Relaxed point defects in TiMoN2 (P-6m2)

Each is one defect in a periodic cell, named by the atoms that it adds and removes. Nearby atoms may have rearranged, and its site needn't be the most stable one. Unless it was free, the lattice is the bulk crystal's, which may come from another functional.

O in place of one N atom (Mo16N31OTi16), relaxed in r2SCAN:
64
Lattice="7.1401 2.4734 -5.564 -1.428 7.4202 -5.564 -1.428 7.4202 5.564" pbc="T T T"
N 4.296 9.078 -9.705
Mo 4.288 7.423 -8.344
Mo 2.868 9.901 -8.342
N 5.715 6.596 -6.984
N 1.436 9.074 -6.986
N 4.292 9.066 -6.979
N 2.858 11.552 -6.98
N 4.281 14.016 -6.979
Ti 2.859 4.951 -5.56
Ti 5.704 4.956 -5.579
Ti 1.431 7.423 -5.561
Ti 4.286 7.422 -5.561
Ti 2.859 9.896 -5.558
Ti 1.431 12.369 -5.561
Ti 4.289 12.369 -5.563
Ti 2.86 14.843 -5.561
O -1.424 9.071 -4.223
N 1.432 4.127 -4.137
N 4.297 4.129 -4.141
N -0.004 6.605 -4.14
N 2.854 6.601 -4.138
N 5.717 6.588 -4.14
N 1.422 9.074 -4.141
N 4.285 9.07 -4.137
N 0.002 11.535 -4.141
N 2.861 11.545 -4.14
N 1.434 14.017 -4.136
N 4.288 14.017 -4.14
Mo 1.433 2.475 -2.782
Mo 0.004 4.949 -2.78
Mo 2.86 4.949 -2.78
Mo 5.7 4.958 -2.768
Mo -1.424 7.404 -2.767
Mo 1.424 7.427 -2.777
Mo 4.288 7.423 -2.78
Mo 0.02 9.905 -2.768
Mo 2.86 9.896 -2.78
Mo -1.424 12.36 -2.778
Mo 1.432 12.369 -2.779
Mo 4.29 12.368 -2.782
Mo 0.005 14.842 -2.78
N 1.433 4.125 -1.422
N 0 6.592 -1.414
N 2.855 6.601 -1.42
N -1.424 9.071 -1.429
N 1.435 9.077 -1.414
N 4.288 9.07 -1.422
N 0.01 11.544 -1.415
N 2.861 11.547 -1.42
N -1.424 14.013 -1.421
N 1.432 14.018 -1.422
Ti 1.444 2.483 -0.014
Ti 0.003 4.948 0.004
Ti -1.424 7.422 0.002
Ti 1.432 7.422 0.006
Ti 0.005 9.896 0.002
Ti 2.861 9.897 0.004
Ti -1.425 12.37 0.005
N 0.004 6.593 1.426
N -1.423 9.071 1.425
N 1.436 9.073 1.426
Mo -1.423 7.421 2.782
N -1.423 9.071 4.149
Ti -1.424 7.408 5.549
